Relaxed crystal structures

Y3PTe3 (P21/m), relaxed in r2SCAN+rVV10:
{"group": "P2_1/m", "cell": {"a": 8.501, "b": 4.209, "c": 11.933, "beta": 88.89}, "sites": [["Y", "2e", 0.1047, 0.25, 0.1194], ["Y", "2e", 0.1353, 0.25, 0.627], ["Y", "2e", 0.6439, 0.25, 0.1314], ["P", "2e", 0.124, 0.25, 0.8783], ["Te", "2e", 0.1283, 0.25, 0.3698], ["Te", "2e", 0.6131, 0.25, 0.3759], ["Te", "2e", 0.628, 0.25, 0.8728]]}

Sc3PTe3 (P21/m), relaxed in r2SCAN+rVV10:
{"group": "P2_1/m", "cell": {"a": 8.1, "b": 3.96, "c": 11.286, "beta": 89.89}, "sites": [["Sc", "2e", 0.1055, 0.25, 0.1174], ["Sc", "2e", 0.1264, 0.25, 0.634], ["Sc", "2e", 0.6528, 0.25, 0.1282], ["P", "2e", 0.1198, 0.25, 0.8793], ["Te", "2e", 0.134, 0.25, 0.3718], ["Te", "2e", 0.6205, 0.25, 0.374], ["Te", "2e", 0.6248, 0.25, 0.8721]]}

YSc2AsTe3 (P21/m), relaxed in r2SCAN+rVV10:
{"group": "P2_1/m", "cell": {"a": 8.197, "b": 4.101, "c": 11.677, "beta": 88.92}, "sites": [["Sc", "2e", 0.1069, 0.25, 0.1182], ["Y", "2e", 0.1387, 0.25, 0.6269], ["Sc", "2e", 0.643, 0.25, 0.1288], ["As", "2e", 0.1236, 0.25, 0.8819], ["Te", "2e", 0.1355, 0.25, 0.3638], ["Te", "2e", 0.5983, 0.25, 0.3654], ["Te", "2e", 0.6288, 0.25, 0.8796]]}

YSc2SbTe3 (P21/m), relaxed in r2SCAN+rVV10:
{"group": "P2_1/m", "cell": {"a": 8.352, "b": 4.202, "c": 11.972, "beta": 88.88}, "sites": [["Sc", "2e", 0.1179, 0.25, 0.1283], ["Y", "2e", 0.1458, 0.25, 0.6203], ["Sc", "2e", 0.626, 0.25, 0.1335], ["Sb", "2e", 0.1268, 0.25, 0.8817], ["Te", "2e", 0.1256, 0.25, 0.3664], ["Te", "2e", 0.599, 0.25, 0.3662], ["Te", "2e", 0.6289, 0.25, 0.8835]]}

La3AsTe3 (P21/m), relaxed in r2SCAN+rVV10:
{"group": "P2_1/m", "cell": {"a": 8.946, "b": 4.521, "c": 12.732, "beta": 85.49}, "sites": [["La", "2e", 0.0993, 0.25, 0.1215], ["La", "2e", 0.1627, 0.25, 0.6108], ["La", "2e", 0.6239, 0.25, 0.1373], ["As", "2e", 0.136, 0.25, 0.8744], ["Te", "2e", 0.0994, 0.25, 0.3667], ["Te", "2e", 0.5943, 0.25, 0.3781], ["Te", "2e", 0.6383, 0.25, 0.8783]]}
